Relaxed crystal structures

LiV3O6 (P1), relaxed in r2SCAN+U:
{"group": "P1", "cell": {"a": 4.893, "b": 5.016, "c": 5.345, "alpha": 62.73, "beta": 90.07, "gamma": 61.28}, "sites": [["Li", "1a", 0, 0, 0], ["V", "1a", 0.2111, 0.5545, 0.646], ["V", "1a", 0.5107, 0.9812, 0.5387], ["V", "1a", 0.6995, 0.5738, 0.1484], ["O", "1a", 0.1163, 0.4238, 0.3687], ["O", "1a", 0.3391, 0.7365, 0.8393], ["O", "1a", 0.4205, 0.7537, 0.3598], ["O", "1a", 0.5781, 0.0861, 0.8386], ["O", "1a", 0.7904, 0.0698, 0.3645], ["O", "1a", 0.9341, 0.4871, 0.8409]]}

RuV(BO3)2 (R-3), relaxed in r2SCAN+U:
{"group": "R-3", "cell": {"a": 4.653, "c": 14.576}, "sites": [["Ru", "3a", 0, 0, 0], ["V", "3b", 0, 0, 0.5], ["B", "6c", 0, 0, 0.2506], ["O", "18f", 0.2932, -0.0054, 0.2498]]}

La2FeVO6 (P-1), relaxed in r2SCAN+U:
{"group": "P-1", "cell": {"a": 5.43, "b": 5.52, "c": 5.568, "alpha": 60.87, "beta": 61.86, "gamma": 61.87}, "sites": [["La", "2i", 0.2461, 0.2474, 0.2555], ["Fe", "1a", 0, 0, 0], ["V", "1h", 0.5, 0.5, 0.5], ["O", "2i", 0.2013, 0.3287, 0.7044], ["O", "2i", 0.2397, 0.8095, 0.6711], ["O", "2i", 0.3391, 0.7401, 0.1712]]}

Fe2AlVO6 (P1), relaxed in r2SCAN+U:
{"group": "P1", "cell": {"a": 4.926, "b": 4.973, "c": 5.349, "alpha": 115.8, "beta": 91.55, "gamma": 118.95}, "sites": [["Fe", "1a", 0, 0, 0], ["Fe", "1a", 0.2844, 0.5445, 0.8498], ["Al", "1a", 0.7909, 0.562, 0.3726], ["V", "1a", 0.4911, 0.9726, 0.4678], ["O", "1a", 0.075, 0.4688, 0.1849], ["O", "1a", 0.2102, 0.0328, 0.6443], ["O", "1a", 0.4136, 0.1033, 0.1818], ["O", "1a", 0.6218, 0.783, 0.6566], ["O", "1a", 0.6976, 0.7564, 0.1767], ["O", "1a", 0.8724, 0.4317, 0.6432]]}

Fe2ScVO6 (R3), relaxed in r2SCAN+U:
{"group": "R3", "cell": {"a": 5.13, "c": 13.851}, "sites": [["Fe", "3a", 0, 0, 0.359], ["Fe", "3a", 0, 0, 0.6472], ["V", "3a", 0, 0, 0.1505], ["Sc", "3a", 0, 0, 0.857], ["O", "9b", 0.2882, 0.9839, 0.25], ["O", "9b", 0.6852, 0.9906, 0.7497]]}

Fe2GaVO6 (R3), relaxed in r2SCAN+U:
{"group": "R3", "cell": {"a": 5.049, "c": 13.687}, "sites": [["Fe", "3a", 0, 0, 0.358], ["Fe", "3a", 0, 0, 0.6426], ["V", "3a", 0, 0, 0.1482], ["Ga", "3a", 0, 0, 0.8518], ["O", "9b", 0.308, 0.0053, 0.2467], ["O", "9b", 0.6947, 0.996, 0.7496]]}

FeVO4 (P2/c), relaxed in r2SCAN+U:
{"group": "P2/c", "cell": {"a": 4.503, "b": 5.512, "c": 4.796, "beta": 90.55}, "sites": [["Fe", "2f", 0.5, 0.6818, 0.25], ["V", "2e", 0, 0.1808, 0.25], ["O", "4g", 0.22, 0.111, 0.9364], ["O", "4g", 0.258, 0.376, 0.403]]}
